Relaxed structures: HfZr3CN3

One point defect at a time was put into HfZr3CN3: N-on-C antisite; N vacancy. The perfect cell has 32 atoms. Its lattice was held, and the atoms relaxed.

HfZr3CN3 (Pm-3m), relaxed in r2SCAN (our DFT code):
{"group": "Pm-3m", "cell": {"a": 4.602}, "sites": [["C", "1b", 0.5, 0.5, 0.5], ["Hf", "1a", 0, 0, 0], ["N", "3d", 0, 0, 0.5], ["Zr", "3c", 0, 0.5, 0.5]]}

HfZr3CN3 (Pm-3m), relaxed in optPBE-vdW (VASP):
{"group": "Pm-3m", "cell": {"a": 4.622}, "sites": [["C", "1b", 0.5, 0.5, 0.5], ["Hf", "1a", 0, 0, 0], ["N", "3d", 0, 0, 0.5], ["Zr", "3c", 0, 0.5, 0.5]]}

A neutral N-on-C antisite in HfZr3CN3 (Pm-3m), 32-atom cell, relaxed in r2SCAN (our DFT code):
{"group": "Im-3m", "cell": {"a": 9.203}, "sites": [["C", "6b", 0, 0, 0.5], ["Hf", "8c", 0.25, 0.25, 0.25], ["N", "2a", 0, 0, 0], ["N", "24h", 0, 0.2488, 0.2488], ["Zr", "12d", 0, 0.25, 0.5], ["Zr", "12e", 0, 0, 0.2524]]}

A neutral N-on-C antisite in HfZr3CN3 (Pm-3m), 32-atom cell, relaxed in PBEsol (our DFT code):
{"group": "Im-3m", "cell": {"a": 9.138}, "sites": [["C", "6b", 0, 0, 0.5], ["Hf", "8c", 0.25, 0.25, 0.25], ["N", "2a", 0, 0, 0], ["N", "24h", 0, 0.2491, 0.2491], ["Zr", "12d", 0, 0.25, 0.5], ["Zr", "12e", 0, 0, 0.2516]]}

A neutral N-on-C antisite in HfZr3CN3 (Pm-3m), 32-atom cell, relaxed in optPBE-vdW (VASP):
{"group": "Im-3m", "cell": {"a": 9.245}, "sites": [["C", "6b", 0, 0, 0.5], ["Hf", "8c", 0.25, 0.25, 0.25], ["N", "2a", 0, 0, 0], ["N", "24h", 0, 0.249, 0.249], ["Zr", "12d", 0, 0.25, 0.5], ["Zr", "12e", 0, 0, 0.2522]]}

A neutral N vacancy in HfZr3CN3 (Pm-3m), 32-atom cell, relaxed in r2SCAN (our DFT code):
{"group": "I4/mmm", "cell": {"a": 9.203, "c": 9.203}, "sites": [["C", "8h", 0.2486, 0.2486, 0], ["Hf", "4d", 0, 0.5, 0.25], ["Hf", "4e", 0, 0, 0.2605], ["N", "2b", 0, 0, 0.5], ["N", "4c", 0, 0.5, 0], ["N", "16n", 0, 0.2512, 0.2509], ["Zr", "8f", 0.25, 0.25, 0.25], ["Zr", "8i", 0, 0.2549, 0], ["Zr", "8j", 0, 0.2491, 0.5]]}

A neutral N vacancy in HfZr3CN3 (Pm-3m), 32-atom cell, relaxed in PBEsol (our DFT code):
{"group": "I4/mmm", "cell": {"a": 9.138, "c": 9.138}, "sites": [["C", "8h", 0.2484, 0.2484, 0], ["Hf", "4d", 0, 0.5, 0.25], ["Hf", "4e", 0, 0, 0.2608], ["N", "2b", 0, 0, 0.5], ["N", "4c", 0, 0.5, 0], ["N", "16n", 0, 0.2503, 0.2501], ["Zr", "8f", 0.25, 0.25, 0.25], ["Zr", "8i", 0, 0.2571, 0], ["Zr", "8j", 0, 0.2487, 0.5]]}

A neutral N vacancy in HfZr3CN3 (Pm-3m), 32-atom cell, relaxed in optPBE-vdW (VASP):
{"group": "I4/mmm", "cell": {"a": 9.245, "c": 9.245}, "sites": [["C", "8h", 0.2485, 0.2485, 0], ["Hf", "4d", 0, 0.5, 0.25], ["Hf", "4e", 0, 0, 0.2602], ["N", "2b", 0, 0, 0.5], ["N", "4c", 0, 0.5, 0], ["N", "16n", 0, 0.2508, 0.2506], ["Zr", "8f", 0.25, 0.25, 0.25], ["Zr", "8i", 0, 0.2554, 0], ["Zr", "8j", 0, 0.249, 0.5]]}
